Relaxed surfaces of ZnAl2Te4 (P-42c)

Miller indices refer to the conventional cell with roughly a = 6.1 Å, c = 11.9 Å. A slab's termination, or an adsorbate's site, needn't be the most stable one. Unless it was free, the lattice is the bulk crystal's, which may come from another functional.

A (101) slab (8 Al, 16 Te and 4 Zn atoms), relaxed in r2SCAN:
28
Lattice="6.0412 0 0 0 13.3563 0 0 0 23.7415" pbc="T T F"
Te 1.505 5.961 7.049
Te 4.615 12.795 7.045
Te 1.477 1.887 8.338
Te 4.475 8.605 8.315
Zn 5.721 10.916 8.31
Al 2.665 4.176 8.415
Al 0.071 6.684 9.087
Al 3.177 13.304 9.077
Te 4.613 4.667 10.004
Te 1.601 11.343 9.975
Zn 0.058 2.498 10.519
Al 3.074 9.228 10.483
Te 1.593 7.17 11.194
Te 4.612 0.483 11.251
Te 1.593 3.3 12.548
Te 4.612 9.988 12.491
Zn 0.058 7.972 13.222
Al 3.074 1.242 13.259
Te 4.613 5.803 13.737
Te 1.601 12.484 13.766
Al 0.071 3.786 14.654
Al 3.177 10.523 14.664
Al 2.665 6.294 15.326
Te 4.475 1.866 15.427
Te 1.477 8.584 15.404
Zn 5.721 12.911 15.431
Te 1.505 4.51 16.693
Te 4.615 11.032 16.696

A (100) slab (16 Al, 32 Te and 8 Zn atoms), relaxed in r2SCAN:
56
Lattice="6.0412 0 0 0 23.8238 0 0 0 26.3424" pbc="T T F"
Te 1.924 1.547 8.303
Te 4.117 4.409 8.303
Zn 5.96 5.97 8.461
Te 1.497 13.19 8.529
Te 4.544 16.589 8.529
Zn 0.081 23.81 8.461
Te 1.684 7.695 8.63
Te 4.551 10.375 8.571
Te 1.49 19.405 8.571
Te 4.357 22.085 8.63
Al 3.021 14.89 9.578
Al 2.971 0.029 10.121
Al 3.071 5.927 10.121
Al 2.928 11.714 10.071
Al 3.113 18.066 10.071
Al 5.981 9.026 10.199
Al 0.06 20.754 10.199
Te 4.626 1.61 11.508
Te 1.416 4.346 11.508
Te 4.469 13.442 11.568
Te 1.572 16.338 11.568
Te 4.496 7.44 11.744
Te 1.545 22.339 11.744
Te 1.592 10.273 11.823
Te 4.449 19.506 11.823
Zn 5.91 0.005 13.141
Al 3.021 2.978 13.093
Zn 0.131 5.951 13.141
Zn 0.131 11.916 13.201
Al 3.021 14.89 13.249
Zn 5.91 17.863 13.201
Te 1.592 7.594 14.519
Te 4.449 22.185 14.519
Te 4.496 10.428 14.598
Te 1.545 19.352 14.598
Te 1.572 1.53 14.775
Te 4.469 4.426 14.775
Te 1.416 13.522 14.835
Te 4.626 16.258 14.835
Al 5.981 8.842 16.144
Al 0.06 20.938 16.144
Al 3.071 11.94 16.222
Al 2.971 17.839 16.222
Al 2.928 6.154 16.272
Al 3.113 23.626 16.272
Al 3.021 2.978 16.765
Te 1.684 10.173 17.713
Te 4.357 19.607 17.713
Te 4.544 1.279 17.813
Te 1.497 4.677 17.813
Te 4.551 7.493 17.771
Te 1.49 22.287 17.771
Zn 5.96 11.898 17.882
Zn 0.081 17.882 17.882
Te 4.117 13.459 18.039
Te 1.924 16.321 18.039

A (201) slab (16 Al, 32 Te and 8 Zn atoms), relaxed in r2SCAN with the first 26 atoms held:
56
Lattice="6.0412 0 0 0 24.5779 0 0 0 28.2551" pbc="T T F"
Te 1.579 5.451 11.53
Te 4.462 17.71 11.648
Al 3.021 12.948 11.936
Te 4.462 8.186 12.224
Te 1.579 20.445 12.341
Al 3.021 3.546 12.668
Zn 0 15.835 12.668
Te 4.592 23.515 12.986
Te 1.45 11.192 13.12
Al 0 6.432 13.4
Te 1.45 1.673 13.679
Te 4.592 13.928 13.814
Al 3.021 9.319 14.132
Zn 0 21.608 14.132
Te 1.579 16.998 14.458
Te 4.462 4.679 14.576
Al 3.021 24.495 14.864
Te 4.462 19.733 15.152
Te 1.579 7.414 15.269
Zn 0 2.803 15.596
Al 3.021 15.092 15.596
Te 4.592 10.484 15.914
Te 1.45 22.739 16.048
Al 0 17.979 16.328
Te 1.45 13.219 16.607
Te 4.592 0.896 16.741
Te 4.443 0.352 6.976
Te 1.574 3.361 7.76
Te 1.366 18.381 8.532
Al 3.005 1.496 8.736
Zn 5.636 23.555 8.676
Te 4.419 21.252 9.251
Zn 0.359 3.713 9.902
Te 4.404 12.01 9.996
Al 2.525 16.891 10.196
Te 1.527 24.302 10.212
Al 6.017 19.532 10.41
Te 1.355 14.654 10.704
Te 4.474 2.323 10.893
Al 2.98 22.37 11.161
Zn 5.584 10.45 11.554
Al 2.576 20.508 16.659
Zn 0.035 8.653 17.04
Te 1.479 4.048 17.408
Te 4.4 16.276 17.539
Al 3.092 11.502 17.874
Te 4.585 6.669 18.066
Zn 5.601 14.033 18.157
Al 3.434 2.648 18.274
Te 1.326 19.087 18.296
Te 1.424 9.75 19.045
Al 0.007 4.934 19.485
Al 2.62 7.508 19.489
Te 4.484 12.468 19.776
Te 4.611 3.007 20.47
Te 1.508 6.074 21.253

A (110) slab (12 Al, 24 Te and 6 Zn atoms), relaxed in r2SCAN with the first 14 atoms held:
42
Lattice="8.5435 0 0 0 11.9119 0 0 0 25.0373" pbc="T T F"
Te 2.142 4.389 11.402
Te 6.402 10.345 11.402
Zn 0 0 11.494
Al 4.272 0 11.494
Zn 0 5.956 11.494
Al 4.272 5.956 11.494
Te 6.402 4.389 11.585
Te 2.142 10.345 11.585
Te 4.364 1.567 13.624
Te 8.452 1.567 13.635
Al 2.136 2.978 13.63
Te 0.092 7.523 13.635
Te 4.18 7.523 13.624
Al 6.408 8.934 13.63
Te 2.075 4.713 6.346
Te 6.469 10.669 6.346
Te 6.401 4.357 7.107
Te 2.143 10.313 7.107
Zn 4.059 5.619 7.64
Zn 4.484 11.575 7.64
Al 0.135 5.597 7.665
Al 8.409 11.553 7.665
Te 0.12 1.602 9.304
Te 4.145 1.569 9.315
Te 4.399 7.525 9.315
Te 8.424 7.558 9.304
Al 6.383 2.96 9.388
Al 2.161 8.915 9.388
Te 6.369 4.446 15.629
Te 2.175 10.402 15.629
Te 2.115 4.382 15.838
Al 8.528 5.938 15.815
Te 6.428 10.338 15.838
Al 0.016 11.894 15.815
Zn 4.312 0.056 15.959
Zn 4.231 6.012 15.959
Al 6.392 2.463 17.335
Al 2.152 8.419 17.335
Te 0.073 1.421 17.937
Te 8.47 7.377 17.937
Te 4.156 1.607 17.998
Te 4.387 7.563 17.998
